Relaxed surfaces of NbRu6Ga5 (Cmmm)

Miller indices refer to the conventional cell with roughly a = 4.3 Å, b = 12.8 Å, c = 6.1 Å. A slab's termination, or an adsorbate's site, needn't be the most stable one. Unless it was free, the lattice is the bulk crystal's, which may come from another functional.

A (010) slab (10 Ga, 2 Nb and 12 Ru atoms), relaxed in RPBE:
24
Lattice="4.3502 0 0 0 6.1472 0 0 0 25.6802" pbc="T T F"
Ga 2.175 0 7.394
Ga 2.175 3.074 7.358
Ru 0 1.561 7.485
Ru 0 4.586 7.485
Nb 0 0 9.569
Ru 2.175 1.581 9.606
Ga 0 3.074 9.619
Ru 2.175 4.566 9.606
Ga 2.175 0 11.699
Ga 2.175 3.074 11.738
Ru 0 1.542 11.816
Ru 0 4.605 11.816
Ru 2.175 1.542 13.865
Ga 0 3.074 13.942
Ru 2.175 4.605 13.865
Ga 0 0 13.981
Nb 2.175 0 16.112
Ru 0 1.581 16.074
Ga 2.175 3.074 16.061
Ru 0 4.566 16.074
Ru 2.175 1.561 18.195
Ru 2.175 4.586 18.195
Ga 0 0 18.286
Ga 0 3.074 18.322

A (010) slab with H added as an adsorbate (20 Ga, 1 H, 4 Nb and 24 Ru atoms), relaxed in RPBE with the first 32 atoms held:
49
Lattice="4.3502 6.1472 0 -4.3502 6.1472 0 0 0 25.6802" pbc="T T F"
Ga -2.175 3.074 6.108
Ga 2.175 3.074 6.108
Ga -2.175 6.147 6.144
Ga 2.175 6.147 6.144
Ru 0 1.561 6.235
Ru 0 4.586 6.235
Ru 0 7.708 6.235
Ru 0 10.733 6.235
Nb 0 0 8.319
Nb 0 6.147 8.319
Ga 0 3.074 8.369
Ru -2.175 4.566 8.356
Ru 2.175 4.566 8.356
Ru -2.175 7.728 8.356
Ru 2.175 7.728 8.356
Ga 0 9.221 8.369
Ga -2.175 6.147 10.449
Ga 2.175 6.147 10.449
Ga -2.175 3.074 10.488
Ga 2.175 3.074 10.488
Ru 0 1.542 10.566
Ru 0 4.605 10.566
Ru 0 7.689 10.566
Ru 0 10.753 10.566
Ru -2.175 4.605 12.615
Ru 2.175 4.605 12.615
Ru -2.175 7.689 12.615
Ru 2.175 7.689 12.615
Ga 0 0 12.731
Ga 0 3.074 12.692
Ga 0 6.147 12.731
Ga 0 9.221 12.692
Ru 0 1.584 14.824
Ga -2.175 3.086 14.804
Ru 0 4.564 14.824
Nb 2.175 6.147 14.842
Ru 0 7.731 14.824
Ga -2.175 9.209 14.804
Ru 0 10.711 14.824
Nb -2.175 6.147 14.857
Ru 2.175 4.531 16.938
Ru 2.175 7.763 16.938
Ru -2.175 4.654 17.004
Ga 0.071 6.147 16.986
Ga 4.28 6.147 16.986
Ru -2.175 7.64 17.004
Ga 0 3.074 17.092
Ga 0 9.221 17.092
H -2.175 6.147 18.031

A (010) slab with H added as an adsorbate (20 Ga, 1 H, 4 Nb and 24 Ru atoms), relaxed in RPBE with the first 32 atoms held:
49
Lattice="4.3502 6.1472 0 -4.3502 6.1472 0 0 0 25.6802" pbc="T T F"
Ga -2.175 3.074 6.108
Ga 2.175 3.074 6.108
Ga -2.175 6.147 6.144
Ga 2.175 6.147 6.144
Ru 0 1.561 6.235
Ru 0 4.586 6.235
Ru 0 7.708 6.235
Ru 0 10.733 6.235
Nb 0 0 8.319
Nb 0 6.147 8.319
Ga 0 3.074 8.369
Ru -2.175 4.566 8.356
Ru 2.175 4.566 8.356
Ru -2.175 7.728 8.356
Ru 2.175 7.728 8.356
Ga 0 9.221 8.369
Ga -2.175 6.147 10.449
Ga 2.175 6.147 10.449
Ga -2.175 3.074 10.488
Ga 2.175 3.074 10.488
Ru 0 1.542 10.566
Ru 0 4.605 10.566
Ru 0 7.689 10.566
Ru 0 10.753 10.566
Ru -2.175 4.605 12.615
Ru 2.175 4.605 12.615
Ru -2.175 7.689 12.615
Ru 2.175 7.689 12.615
Ga 0 0 12.731
Ga 0 3.074 12.692
Ga 0 6.147 12.731
Ga 0 9.221 12.692
Ru 0.01 1.589 14.822
Ga 2.175 3.084 14.783
Ru 0.002 4.565 14.834
Ru -0.01 7.737 14.822
Ga 2.175 9.212 14.807
Ru -0.002 10.712 14.834
Nb -2.175 6.133 14.866
Nb 2.175 6.142 14.866
Ru -2.175 4.557 16.922
Ru 2.175 4.576 16.946
Ru 2.175 7.7 16.935
Ga -4.34 6.157 17.031
Ga -0.01 6.157 17.031
Ru -2.175 7.707 17.017
Ga 0.019 3.066 17.117
Ga -0.019 9.213 17.117
H -2.175 7.189 18.556

A (010) slab with S added as an adsorbate (20 Ga, 4 Nb, 24 Ru and 1 S atoms), relaxed in RPBE with the first 32 atoms held:
49
Lattice="4.3502 6.1472 0 -4.3502 6.1472 0 0 0 25.6802" pbc="T T F"
Ga -2.175 3.074 6.108
Ga 2.175 3.074 6.108
Ga -2.175 6.147 6.144
Ga 2.175 6.147 6.144
Ru 0 1.561 6.235
Ru 0 4.586 6.235
Ru 0 7.708 6.235
Ru 0 10.733 6.235
Nb 0 0 8.319
Nb 0 6.147 8.319
Ga 0 3.074 8.369
Ru -2.175 4.566 8.356
Ru 2.175 4.566 8.356
Ru -2.175 7.728 8.356
Ru 2.175 7.728 8.356
Ga 0 9.221 8.369
Ga -2.175 6.147 10.449
Ga 2.175 6.147 10.449
Ga -2.175 3.074 10.488
Ga 2.175 3.074 10.488
Ru 0 1.542 10.566
Ru 0 4.605 10.566
Ru 0 7.689 10.566
Ru 0 10.753 10.566
Ru -2.175 4.605 12.615
Ru 2.175 4.605 12.615
Ru -2.175 7.689 12.615
Ru 2.175 7.689 12.615
Ga 0 0 12.731
Ga 0 3.074 12.692
Ga 0 6.147 12.731
Ga 0 9.221 12.692
Ga 2.163 3.072 14.777
Ru 0.005 4.559 14.808
Nb -2.15 6.147 14.828
Nb 2.158 6.147 14.833
Ru 0.005 7.735 14.808
Ga 2.163 9.222 14.777
Ru -0.028 1.565 14.88
Ru -0.028 10.729 14.88
Ru -2.094 4.506 16.923
Ru -2.094 7.789 16.923
Ru 2.124 4.603 17.03
Ga -4.096 6.147 17.015
Ga -0.063 6.147 16.993
Ru 2.124 7.692 17.03
Ga 0.033 3.058 17.103
Ga 0.033 9.236 17.103
S 2.847 6.147 18.602
